Relaxed crystal structures

CsZnAlF6 (Imma), relaxed in r2SCAN:
{"group": "Imma", "cell": {"a": 7.233, "b": 7.079, "c": 10.14}, "sites": [["Cs", "4e", 0, 0.25, 0.63], ["Zn", "4c", 0.25, 0.25, 0.25], ["Al", "4a", 0, 0, 0], ["F", "4e", 0, 0.25, 0.9544], ["F", "4e", 0, 0.25, 0.3299], ["F", "16j", 0.1762, 0.0398, 0.1213]]}
